Relaxed surfaces of Mg2AgAlSe4 (Pmn21)

Miller indices refer to the conventional cell with roughly a = 8.3 Å, b = 7.2 Å, c = 6.8 Å. A slab's termination, or an adsorbate's site, needn't be the most stable one. Unless it was free, the lattice is the bulk crystal's, which may come from another functional.

A (110) slab (4 Ag, 4 Al, 8 Mg and 16 Se atoms), relaxed in r2SCAN:
32
Lattice="6.8123 0 0 0 11.0327 0 0 0 24.2836" pbc="T T F"
Se 0.708 2.677 7.174
Se 4.293 10.786 7.63
Ag 3.111 2.036 7.823
Mg 6.572 0.613 8.189
Se 0.802 6.311 8.481
Se 4.477 4.043 9.026
Al 0.106 4.084 8.96
Mg 3.224 6.211 9.062
Se 1.092 10.106 9.699
Al 3.491 10.236 9.762
Mg 0.044 7.868 10.367
Se 4.285 8.042 10.398
Se 0.892 3.276 11.106
Mg 3.477 3.088 11.199
Ag 0.059 0.745 11.495
Se 4.203 0.657 11.549
Se 0.797 7.149 12.734
Ag 3.466 7.061 12.788
Mg 0.071 4.718 13.084
Se 4.298 4.53 13.177
Se 0.879 10.797 13.885
Mg 3.45 10.971 13.916
Al 0.085 8.603 14.522
Se 4.498 8.733 14.585
Mg 6.63 1.595 15.222
Al 3.512 3.723 15.323
Se 1.071 3.763 15.257
Se 4.208 1.495 15.802
Mg 3.166 7.193 16.095
Ag 6.517 5.77 16.46
Se 0.887 8.053 16.654
Se 4.114 5.129 17.109

A (230) slab (10 Ag, 10 Al, 20 Mg and 40 Se atoms), relaxed in r2SCAN:
80
Lattice="6.8123 0 0 0 29.0315 0 0 0 24.8177" pbc="T T F"
Se 4.29 7.758 7.176
Se 4.437 0.674 7.26
Se 0.796 3.023 7.272
Se 0.708 10.715 7.318
Ag 3.11 9.957 7.84
Al 6.622 1.03 7.937
Mg 6.561 8.498 7.908
Mg 3.2 2.723 8
Se 4.009 25.832 8.809
Se 1.091 6.653 9.029
Al 3.488 6.787 9.148
Se 0.881 28.485 9.225
Al 0.107 11.746 9.344
Se 0.815 14.02 9.327
Se 4.322 18.542 9.298
Mg 3.565 28.205 9.252
Mg 0.042 4.365 9.395
Se 4.29 4.508 9.365
Se 4.474 11.709 9.397
Se 0.806 21.511 9.41
Ag 6.303 26.027 9.835
Mg 3.24 13.84 9.886
Ag 3.234 20.812 9.935
Mg 6.595 19.327 9.991
Ag 0.059 7.943 11.131
Mg 3.52 24.93 11.081
Se 4.198 7.861 11.184
Se 1.101 17.537 11.235
Mg 3.472 10.321 11.323
Se 0.881 10.506 11.278
Al 3.502 17.666 11.303
Se 4.292 0.495 11.389
Al 0.14 22.545 11.414
Se 4.538 22.567 11.444
Mg 0.071 0.558 11.463
Ag 3.467 3.031 11.501
Se 0.785 3.071 11.489
Mg 0.051 15.219 11.458
Se 4.292 15.381 11.559
Se 0.954 24.784 11.553
Se 0.885 6.491 13.258
Ag 0.06 18.841 13.317
Se 4.192 18.801 13.329
Se 4.36 26.119 13.264
Mg 3.457 6.653 13.36
Mg 3.477 21.315 13.354
Se 0.886 21.378 13.429
Se 1.132 28.337 13.373
Al 3.546 28.359 13.403
Al 0.096 4.207 13.515
Se 4.287 11.366 13.54
Mg 0.066 11.551 13.495
Se 4.508 4.335 13.582
Se 0.792 14.011 13.634
Ag 3.465 13.93 13.687
Mg 0.114 25.974 13.737
Mg 3.189 2.545 14.827
Ag 6.64 1.06 14.883
Mg 6.646 8.032 14.932
Ag 2.897 24.876 14.982
Se 4.212 0.361 15.407
Se 1.067 10.163 15.42
Mg 3.448 17.507 15.423
Se 0.916 3.33 15.52
Se 4.221 7.852 15.491
Al 3.513 10.126 15.474
Se 0.883 17.364 15.453
Se 4.288 22.419 15.593
Mg 0.158 22.699 15.565
Al 0.082 15.086 15.67
Se 4.497 15.22 15.788
Se 0.603 25.072 16.008
Mg 6.606 19.149 16.818
Mg 3.155 13.374 16.91
Al 3.216 20.842 16.881
Ag 6.516 11.915 16.978
Se 4.114 11.157 17.5
Se 4.202 18.849 17.546
Se 0.884 14.115 17.642
Se 1.031 21.198 17.558

A (010) slab (4 Ag, 4 Al, 8 Mg and 16 Se atoms), relaxed in r2SCAN:
32
Lattice="6.8123 0 0 0 8.4374 0 0 0 26.191" pbc="T T F"
Se 4.156 1.959 7.023
Se 4.156 6.478 7.023
Mg 6.449 2.085 7.909
Mg 6.449 6.352 7.909
Se 1.047 0 8.062
Al 3.484 0 8.159
Ag 3.593 4.219 8.287
Se 0.84 4.219 8.598
Ag 0.031 0 10.535
Se 4.17 0 10.51
Al 0.087 4.219 10.875
Se 4.503 4.219 10.871
Mg 3.468 2.09 11.835
Mg 3.468 6.348 11.835
Se 0.88 2.214 11.901
Se 0.88 6.224 11.901
Se 4.286 2.005 14.29
Se 4.286 6.433 14.29
Mg 0.062 2.129 14.356
Mg 0.062 6.309 14.356
Se 1.096 0 15.32
Al 3.493 0 15.316
Se 0.763 4.219 15.681
Ag 3.438 4.219 15.656
Se 4.246 0 17.593
Ag 0.187 0 17.904
Al 0.078 4.219 18.032
Se 4.453 4.219 18.129
Mg 3.043 2.134 18.282
Mg 3.043 6.304 18.282
Se 0.75 2.26 19.168
Se 0.75 6.178 19.168

A (120) slab (8 Ag, 8 Al, 16 Mg and 32 Se atoms), relaxed in r2SCAN:
64
Lattice="6.8123 0 0 0 18.3109 0 0 0 28.53" pbc="T T F"
Se 4.279 0.661 7.099
Se 0.682 3.592 7.492
Mg 6.566 1.302 7.853
Ag 3.07 2.759 7.93
Se 4.211 15.393 8.627
Se 1.1 17.658 8.781
Al 3.535 17.638 8.894
Mg 6.495 15.707 9.493
Al 0.088 4.385 9.617
Se 4.458 4.362 9.663
Se 0.789 6.654 9.88
Se 4.194 11.308 10.348
Mg 3.215 6.408 10.395
Ag 3.622 13.88 10.698
Se 4.215 0.285 11.045
Ag 0.084 0.357 11.043
Se 0.873 14.031 11.005
Mg 6.463 11.819 11.183
Mg 3.469 2.723 11.378
Se 0.879 2.932 11.393
Mg 0.015 7.619 12.119
Se 4.257 7.852 12.165
Se 1.041 9.972 12.185
Al 3.439 10.139 12.23
Al 0.095 14.945 13.085
Se 4.511 14.915 13.055
Mg 3.483 17.253 13.104
Se 0.892 17.19 13.206
Se 4.281 3.638 13.677
Mg 0.059 3.762 13.685
Ag 3.418 6.171 14.112
Se 0.749 6.198 14.155
Ag 0.012 11.012 14.418
Se 4.155 10.985 14.375
Mg 3.466 13.42 14.845
Se 0.875 13.545 14.854
Se 4.298 18.303 15.324
Al 3.502 2.237 15.445
Mg 0.077 18.24 15.426
Se 1.105 2.268 15.475
Al 0.033 7.044 16.3
Se 4.447 7.21 16.345
Se 0.851 9.33 16.365
Mg 3.421 9.564 16.411
Se 4.285 14.25 17.137
Mg 0.063 14.46 17.152
Mg 3.057 5.364 17.347
Se 4.279 3.151 17.525
Ag 3.49 16.825 17.487
Se 0.809 16.898 17.485
Ag 0.215 3.303 17.832
Mg 6.622 10.774 18.135
Se 0.788 5.875 18.182
Se 4.195 10.529 18.65
Se 1.051 12.821 18.867
Al 3.494 12.798 18.913
Mg 3.089 1.476 19.037
Al 0.129 17.855 19.636
Se 4.507 17.835 19.749
Se 0.804 1.79 19.903
Ag 6.476 14.424 20.6
Mg 3.16 15.881 20.677
Se 4.089 13.591 21.038
Se 0.873 16.522 21.431
